Relaxed structures: amorphous As15Se73S12

A learned potential made each cell by melting and quenching, and DFT then relaxed it at 0 K.

A cell of the glass, with its volume free (As14S12Se71), relaxed in r2SCAN+rVV10:
97
Lattice="14.3275 0 0 0 14.3275 0 0 0 14.3275" pbc="T T T"
Se 4.074 5.712 0.32
Se 0.536 6.14 0.475
S 8.922 0.689 0.934
As 11.183 7.215 1.028
Se 12.025 11.421 0.977
Se 2.961 13.561 1.028
Se 9.705 3.826 1.065
Se 5.018 10.411 1.167
As 10.806 1.722 1.669
Se 8.831 7.261 1.667
Se 8.651 9.607 1.902
Se 13.538 9.853 1.891
Se 11.52 5.04 1.994
As 5.743 5.514 2.083
Se 1.528 12.011 2.092
S 6.133 13.61 2.14
Se 6.044 3.087 2.328
S 2.655 2.781 2.371
As 4.704 8.544 2.699
Se 11.439 12.831 2.799
S 0.068 13.519 2.776
As 8.086 0.178 2.933
Se 12.218 8.224 2.983
Se 2.369 8.556 3.192
Se 9.206 12.371 3.375
Se 0.824 2.534 3.542
Se 14.309 4.752 3.842
S 4.322 5.489 3.842
As 4.277 3.202 3.947
Se 5.571 9.934 4.537
As 10.285 6.577 4.969
Se 7.844 6.818 4.975
Se 0.202 13.695 4.955
As 2.45 10.03 5.144
As 8.977 3.287 5.216
Se 10.303 9.971 5.348
S 11.451 0.874 5.667
S 13.084 12.145 5.71
Se 14.181 5.078 6.118
Se 0.495 8.994 6.105
Se 4.317 8.957 6.245
Se 2.116 5.942 6.319
Se 10.624 4.621 6.359
Se 3.639 13.409 6.418
Se 9.423 1.268 6.451
Se 6.916 3.682 6.499
Se 11.118 8.159 6.612
Se 9.131 11.211 6.998
Se 12.855 1.73 7.145
Se 7.27 5.949 7.06
Se 2.181 2.323 7.198
Se 14.145 10.963 7.204
Se 5.573 12.829 7.643
S 7.631 9.838 7.842
Se 2.257 0.136 8
Se 3.965 3.517 8.215
S 6.537 0.346 8.295
Se 2.271 6.773 8.428
Se 13.207 14.293 8.666
Se 10.967 6.002 9.243
Se 8.737 8.761 9.415
Se 2.999 4.862 9.8
Se 9.631 14.269 9.774
As 11.524 3.72 9.906
Se 7.742 3.884 9.9
Se 13.921 4.14 10.027
Se 4.163 10.139 9.972
S 5.113 8.227 10.208
Se 1.768 9.747 10.169
Se 1.189 11.987 10.38
Se 5.853 0.418 10.453
As 11.791 0.657 10.498
S 12.602 8.71 10.786
Se 8.546 10.733 10.837
As 5.759 2.836 10.916
Se 0.439 2.226 11.137
Se 10.926 7.286 11.203
S 12.247 13.033 11.621
Se 8.709 4.803 11.852
Se 8.956 0.065 12.019
Se 10.76 3.687 12.203
Se 6.063 8.129 12.25
Se 13.536 8.99 12.724
Se 9.84 10.418 12.714
Se 0.938 12.514 12.662
Se 5.715 5.922 12.945
Se 0.988 7.422 12.909
Se 1.493 3.086 13.041
Se 6.629 2.74 13.174
As 3.257 12.429 13.235
As 10.859 13.45 13.315
Se 5.066 1.005 13.597
Se 3.218 10.118 13.988
Se 12.172 1.065 14.133
Se 13.984 4.029 14.238
Se 7.86 10.33 14.165
Se 6.388 13.479 14.288

A cell of the glass, with its volume free (As16S12Se75), relaxed in r2SCAN+rVV10:
103
Lattice="14.473 0 0 0 14.473 0 0 0 14.473" pbc="T T T"
Se 10.462 7.982 0.13
S 9.117 1.546 0.351
As 3.765 2.578 0.395
Se 1.961 4.163 0.646
Se 14.059 7.075 0.631
S 7.624 11.414 0.561
S 1.288 12.184 0.59
As 10.359 12.746 0.846
As 7.271 6.798 1.063
Se 3.479 7.264 1.061
Se 5.184 5.571 1.154
Se 12.435 13.969 1.175
Se 0.747 8.906 1.509
As 4.767 9.297 1.56
As 6.865 13.326 1.561
S 11.02 10.732 1.689
Se 11.998 7.337 1.776
Se 8.769 3.048 1.953
Se 3.752 1.233 2.439
Se 10.797 4.062 2.53
Se 6.674 8.411 2.719
Se 9.02 13.689 2.682
As 3.748 12.309 2.814
Se 5.688 2.096 3.435
S 5.926 12.425 3.416
Se 1.214 3.075 3.541
Se 3.512 9.984 3.503
As 9.852 10.669 3.654
Se 12.019 2.625 3.939
Se 1.497 6.46 3.883
Se 13.529 10.407 3.931
S 14.443 4.876 4.034
Se 0.598 13.973 4.135
Se 9.777 8.299 4.158
As 4.818 4.153 4.387
Se 2.748 13.202 4.847
Se 7.044 4.912 4.904
Se 11.667 11.428 5.077
As 11.906 7.744 5.163
Se 0.608 1.505 5.306
Se 11.249 0 5.587
Se 0.585 10.387 5.703
Se 7.474 14.416 5.746
Se 6.261 6.915 5.833
Se 10.732 2.373 5.882
Se 2.232 7.067 6.03
Se 10.989 5.659 6.076
As 8.864 12.547 6.406
Se 4.01 3.447 6.59
Se 0.39 8.306 6.841
Se 6.292 10.09 6.757
S 11.641 8.787 7.177
Se 4.218 11.39 7.174
Se 5.716 0.256 7.268
Se 5.85 2.561 7.73
Se 10.688 13.531 7.659
Se 0.996 13.685 7.838
As 6.034 6.123 8.116
Se 7.769 11.215 8.115
As 11.262 6.778 8.183
Se 13.053 2.054 8.468
Se 0.728 2.766 8.652
Se 9.141 4.274 8.67
S 4.271 7.419 8.688
Se 13.49 5.979 8.863
Se 2.102 0.798 9.133
Se 7.869 7.392 9.087
Se 4.641 12.215 9.258
Se 0.355 12.03 9.383
Se 9.747 2.166 9.519
Se 3.021 5.837 9.67
Se 1.04 8.68 10.405
Se 10.276 10.794 10.449
As 12.818 12.93 10.398
Se 13.394 7.66 10.521
Se 11.834 2.357 10.567
As 8.336 5.561 10.58
Se 3.763 10.497 10.721
Se 5.137 1.27 10.776
S 5.776 3.418 11.377
Se 10.546 6.095 11.392
S 12.247 10.945 11.37
Se 7.46 12.781 11.628
Se 3.339 6.072 11.915
Se 2.339 11.884 11.924
S 9.566 12.426 11.914
Se 0.368 2.984 12.026
Se 14.039 13.886 12.233
S 13.803 4.952 12.405
Se 2.047 8.117 12.409
Se 7.755 9.258 12.488
Se 4.866 0.205 12.785
Se 9.063 2.54 12.87
Se 6.796 3.337 13.233
As 6.414 11.149 13.155
Se 6.377 7.601 13.396
Se 12.328 0.447 13.498
Se 2.704 0.838 13.57
Se 10.041 5.809 13.661
Se 3.283 11.698 14.142
Se 12.809 4.183 14.271
As 0.223 2.602 14.422
Se 14.432 10.585 14.461

A cell of the glass, with its volume free (As14S12Se71), relaxed in r2SCAN+rVV10:
97
Lattice="14.1478 0 0 0 14.1478 0 0 0 14.1478" pbc="T T T"
Se 8.199 10.928 0.141
Se 0.933 1.43 0.538
S 6.629 1.157 0.723
Se 2.087 12.103 1.348
Se 5.656 4.605 1.389
As 11.636 10.117 1.409
S 12.668 5.618 1.544
Se 10.198 8.149 1.593
Se 4.907 9.577 1.638
Se 9.114 2.973 1.69
As 6.713 6.709 1.784
Se 8.405 0.179 1.854
As 4.196 13.109 2.021
Se 7.683 12.07 2.171
S 3.685 1.111 2.539
Se 1.649 5.131 2.549
Se 11.972 1.725 2.633
Se 0.187 1.414 2.736
S 4.875 7.68 2.758
Se 14.137 8.486 2.919
As 7.312 3.526 2.973
Se 11.23 13.709 3.114
Se 11.417 5.416 3.403
Se 7.951 5.813 3.669
Se 3.418 4.375 3.913
S 7.897 9.068 4
As 1.328 10.227 3.985
As 1.488 6.961 4.06
S 13.977 11.825 4.216
Se 9.746 10.297 4.271
S 4.48 1.236 4.423
Se 12.964 4.338 4.793
Se 4.711 12.374 5.18
Se 4.594 10.114 5.371
As 8.462 13.294 5.367
Se 11.222 8.97 5.461
Se 10.855 13.702 5.452
Se 2.663 1.21 5.66
Se 2.354 3.628 5.843
Se 14.027 6.182 5.763
As 8.076 3.124 5.865
Se 6.753 9.158 5.884
Se 5.929 5.968 6.114
Se 1.105 9.473 6.339
S 5.937 3.768 6.408
As 13.513 11.125 6.456
Se 7.472 0.948 6.697
Se 10.287 5.704 6.717
Se 13.021 1.476 7.251
Se 8.494 11.844 7.343
S 0.785 12.601 7.512
Se 8.69 7.239 7.588
Se 9.562 3.723 7.712
Se 4.892 13.063 7.773
As 10.308 9.057 8.028
Se 2.895 6.361 8.223
Se 5.111 6.915 8.174
Se 0.392 2.909 8.409
Se 12.387 7.959 8.44
Se 3.599 0.772 8.52
Se 13.446 13.753 8.618
Se 9.859 13.147 8.733
Se 3.693 11.189 8.77
Se 12.697 10.221 8.979
S 13.444 4.68 9.069
S 5.472 10.121 9.468
Se 3.087 4.17 9.559
Se 8.209 0.315 9.809
Se 5.336 3.987 9.897
Se 1.698 9.113 10.04
Se 9.766 9.349 10.568
Se 8.363 5.794 10.684
Se 4.046 0.112 10.869
As 12.165 4.044 10.885
Se 7.856 8.14 10.918
Se 13.143 1.845 11.171
Se 2.641 7.222 11.347
Se 6.157 11.148 11.328
Se 1.012 10.732 11.531
Se 2.823 1.855 11.822
Se 12.873 10.256 11.964
As 5.119 4.99 12.073
Se 8.601 14.002 12.055
Se 13.209 5.489 12.487
Se 9.677 1.843 12.691
Se 7.486 4.955 12.706
Se 4.27 10.908 12.687
Se 11.931 1.49 13.188
Se 4.253 3.011 13.267
Se 2.416 7.842 13.569
As 4.67 8.687 13.552
S 10.188 7.24 13.77
Se 10.406 11.459 13.88
Se 0.947 13.347 13.879
As 11.301 5.192 13.972
Se 13.368 9.288 14.123
Se 5.393 13.7 14.106

A cell of the glass, with its volume free (As16S12Se75), relaxed in r2SCAN+rVV10:
103
Lattice="14.5508 0 0 0 14.5508 0 0 0 14.5508" pbc="T T T"
Se 10.696 1.968 -0.001
As 2.547 6.807 0.153
S 5.892 12.863 0.2
As 10.211 10.054 0.348
As 7.406 14.541 0.454
Se 10.567 12.45 0.554
Se 0.017 13.582 0.689
Se 4.506 9.971 0.931
Se 4.07 1.226 1.016
S 8.049 9.821 0.986
Se 2.891 4.659 1.234
S 8.89 4.761 1.202
Se 4.404 7.693 1.515
Se 14.203 11.405 1.504
Se 9.525 2.761 1.928
Se 13.818 2.639 2.173
Se 9.999 6.371 2.198
Se 3.123 11.321 2.315
Se 1.387 14.423 2.417
Se 11.034 9.735 2.612
As 11.561 12.085 2.752
S 6.158 13.703 3.231
Se 5.764 3.878 3.409
Se 1.204 7.104 3.377
Se 13.042 4.37 3.507
Se 8.165 7.01 3.602
S 14.217 8.673 3.577
Se 14.409 0.952 3.787
As 4.931 11.834 3.861
Se 10.449 0.4 4.296
Se 9.759 12.665 4.286
Se 7.621 2.99 4.537
Se 0.329 5.322 4.633
Se 7.469 9.941 4.647
Se 3.908 3.129 4.651
As 9.26 8.433 5.225
As 5.754 0.024 5.273
Se 3.752 13.236 5.436
Se 3.657 9.342 5.536
S 0.634 11.556 5.612
As 5.161 7.402 5.661
As 14.497 9.357 5.737
Se 12.194 10.183 5.867
Se 8.204 4.793 6.038
As 13.103 12.414 5.968
Se 10.17 1.305 6.388
S 4.259 4.135 6.577
Se 3.321 6.13 6.565
Se 7.471 13.377 6.639
Se 6.895 11.098 6.656
Se 8.546 7.562 7.385
S 11.951 6.471 7.529
Se 3.914 10.367 7.646
Se 12.198 1.219 7.727
Se 6.258 8.038 7.737
Se 2.732 1.681 7.867
S 0.003 4.189 7.922
Se 12.317 4.301 8.017
Se 8.428 3.891 8.192
Se 1.459 14.31 8.196
Se 4.982 1.039 8.391
Se 12.94 12.93 8.389
Se 1.75 10.184 8.528
Se 9.85 11.37 8.459
Se 12.704 7.614 9.215
Se 13.273 10.662 9.339
Se 6.428 4.39 9.367
Se 1.066 4.85 9.726
Se 6.304 12.095 9.713
As 10.841 1.706 9.795
Se 1.873 8.28 9.883
As 8.133 10.453 9.866
S 9.545 14.456 9.91
Se 5.747 2.313 10.196
As 10.768 12.556 10.339
Se 1.019 14.057 10.495
Se 10.999 8.534 10.614
Se 1.808 2.831 10.767
Se 2.926 12.871 11.151
Se 12.777 1.716 11.251
Se 5.091 9.088 11.381
Se 14.264 11.038 11.485
S 5.646 11.21 11.642
Se 12.284 4.045 11.718
Se 2.794 9.166 11.85
Se 9.189 11.358 11.825
Se 8.396 6.301 11.917
Se 4.285 0.021 12.055
Se 10.667 6.866 12.261
Se 14.182 7.405 12.377
Se 3.338 5.928 12.59
Se 8.286 14.445 12.742
Se 9.04 2.113 12.88
Se 1.112 2.931 12.995
As 13.174 9.546 13.057
As 3.34 3.715 13.586
S 7.16 9.169 13.824
Se 7.248 6.936 13.856
Se 12.307 4.499 14.04
Se 14.096 6.122 14.308
As 3.857 13.727 14.27
Se 6.034 1.935 14.499
Se 0.566 9.968 14.456

A cell of the glass, with its volume free (As14S12Se71), relaxed in r2SCAN+rVV10:
97
Lattice="14.2816 0 0 0 14.2816 0 0 0 14.2816" pbc="T T T"
As 10.006 3.089 0.075
Se 2.467 13.787 0.062
Se 13.15 1.768 0.308
Se 10.91 13.786 0.578
Se 0.913 12.124 0.706
Se 7.496 5.87 0.777
S 12.015 3.647 0.929
Se 5.364 1.803 1.009
Se 9.526 11.948 1.225
Se 4.291 10.311 1.285
Se 0.638 6.523 1.429
Se 7.436 0.83 1.563
As 12.129 8.601 1.975
Se 0.129 1.162 2.244
Se 8.906 2.555 2.158
Se 1.154 4.374 2.179
Se 5.879 11.596 2.263
Se 12.816 10.881 2.422
Se 2.066 7.988 2.595
S 10.057 8.699 2.914
Se 1.952 11.912 2.876
Se 4.199 2.197 3.015
As 5.172 4.406 3.191
As 13.59 3.803 3.682
Se 13.111 14.101 3.657
Se 6.636 10.333 4.226
As 0.163 10.936 4.223
Se 7.165 3.863 4.461
Se 10.556 5.238 4.483
Se 12.819 5.954 4.472
Se 0.979 8.655 4.566
Se 8.879 13.456 4.641
As 11.699 1.448 4.753
Se 3.843 5.456 4.887
Se 10.702 8.505 4.998
Se 4.586 9.735 5.079
Se 6.942 0.285 5.326
Se 3.823 12 5.364
Se 0.714 2.908 5.458
Se 11.336 10.777 5.571
Se 10.6 14.095 6.136
As 1.264 13.623 6.467
Se 4.284 3.906 6.603
As 7.869 7.362 6.608
Se 13.108 2.141 6.651
Se 10.056 4.493 6.651
Se 6.582 4.25 6.765
S 8.172 9.575 7.114
Se 6.19 13.249 7.131
Se 0.903 6.144 7.229
S 2.519 11.863 7.173
Se 2.488 1.113 7.606
S 11.476 10.192 7.691
S 2.843 6.976 7.828
Se 9.656 6.417 7.984
Se 13.576 9.604 8.047
S 13.848 13.215 7.96
Se 5.953 7.361 8.073
As 6.325 9.713 8.377
Se 2.455 8.98 8.718
Se 7.703 14.015 8.781
Se 0.402 4.766 9.043
Se 0.067 11.529 9.251
S 10.849 13.19 9.562
S 2.532 0.353 9.692
Se 9.241 11.686 9.87
As 6.172 4.602 10
Se 12.823 5.919 9.957
As 6.222 1.111 10.095
Se 11.497 4.052 10.357
Se 7.783 2.874 10.626
Se 9.108 8.259 10.581
As 13.531 1.073 10.667
Se 7.173 9.562 10.711
S 1.459 1.684 10.801
Se 10.743 9.988 10.771
Se 4.153 3.452 10.882
Se 3.276 9.184 10.893
Se 10.473 0.25 11.27
S 6.53 6.092 11.63
Se 12.932 3.039 11.971
Se 3.091 5.206 11.982
Se 3.228 12.896 12.328
Se 6.555 0.351 12.351
Se 13.814 13.775 12.482
Se 1.993 8.216 12.644
Se 5.541 12.508 12.571
As 11.556 12.893 12.693
S 12.604 8.026 12.809
Se 0.088 9.479 13.099
As 6.299 4.631 13.361
Se 8.439 11.409 13.447
Se 5.494 9.172 13.734
Se 11.3 9.293 14.046
Se 4.054 5.171 14.161
Se 9.619 5.517 14.169
Se 7.731 9.251 14.198

A cell of the glass, with its volume free (As16S12Se75), relaxed in r2SCAN+rVV10:
103
Lattice="14.5454 0 0 0 14.5454 0 0 0 14.5454" pbc="T T T"
Se 5.592 2.824 0.105
Se 9.267 5.015 0.179
Se 9.228 10.948 0.233
Se 10.887 0.643 0.302
Se 8.852 8.637 0.603
Se 14.052 10.148 0.692
As 11.06 3.796 0.918
Se 2.581 6.045 1.046
As 2.672 8.498 1.061
S 4.912 8.785 1.13
S 6.011 12.322 1.082
Se 12.742 5.595 1.487
As 0.257 2.683 1.606
Se 8.101 12.231 1.825
Se 3.316 0.091 1.936
Se 14.278 0.377 2.181
Se 10.39 0.254 2.432
Se 4.373 5.6 2.536
Se 11.533 9.029 2.584
Se 11.498 12.648 2.712
Se 8.065 2.792 2.831
S 2.05 3.031 2.959
As 4.828 11.947 2.971
As 10.644 6.86 3.239
As 4.873 7.857 3.239
Se 4.926 1.073 3.327
Se 10.326 3.415 3.29
Se 2.614 8.741 3.462
As 1.594 0.05 3.655
Se 1.236 12.205 3.957
Se 1.163 4.633 4.206
S 13.982 7.33 4.209
Se 13.307 9.422 4.154
Se 6.449 10.585 4.196
Se 5.77 13.637 4.409
Se 8.798 7.765 4.638
Se 11.714 12.27 4.974
Se 7.616 2.118 5.054
Se 6.214 5.238 5.129
Se 12.182 6.412 5.094
Se 12.518 3.213 5.205
As 9.923 10.496 5.34
Se 8.734 0.086 5.545
Se 12.329 0.853 5.48
Se 8.354 5.782 5.841
Se 0.223 3.505 6.044
Se 4.894 10.181 6.001
Se 0.303 12.644 6.051
Se 4.863 6.461 6.734
Se 1.23 8.661 6.836
Se 10.495 0.774 6.939
Se 3.903 1.63 6.923
S 11.317 9.55 6.898
Se 8.278 11.305 6.888
Se 3.011 3.875 7.088
Se 6.036 8.461 7.093
Se 2.241 12.954 7.395
Se 0.291 6.696 7.811
S 9.958 8.55 7.995
Se 2.783 9.478 8.4
Se 11.585 5.093 8.68
Se 7.278 0.775 8.818
Se 13.527 2.031 8.795
S 3.659 0.968 8.973
Se 8.885 10.239 8.96
S 5.748 3.76 9.217
Se 1.833 11.504 9.165
Se 9.357 5.052 9.273
As 3.509 4.035 9.472
Se 14.32 14.471 9.488
Se 3.444 6.443 9.695
As 7.689 13.183 9.83
As 14.406 7.675 9.92
Se 11.267 12.461 10.019
S 5.468 12.678 9.978
Se 0.101 3.601 10.104
As 5.539 1.716 10.179
Se 12.241 10.36 10.396
Se 5.481 10.511 10.371
Se 12.332 6.57 10.462
Se 12.776 13.871 11.149
Se 1.697 6.543 11.255
Se 9.415 8.306 11.456
Se 11.252 2.704 11.619
S 7.951 3.048 11.739
As 9.661 4.541 11.785
Se 8.487 13.498 12.089
As 13.325 3.744 12.193
Se 2.248 10.002 12.23
Se 6.98 6.586 12.326
Se 11.288 9.5 12.333
Se 4.558 10.132 12.514
Se 4.582 4.029 12.917
As 7.616 8.773 13.029
Se 6.747 0.113 13.149
Se 13.997 1.635 13.178
Se 1.593 12.132 13.169
Se 4.853 6.252 13.488
S 14.063 11.57 13.56
As 7.841 2.177 13.817
Se 1.478 2.394 14.087
Se 14.225 8.013 14.091
S 12.321 6.955 14.288
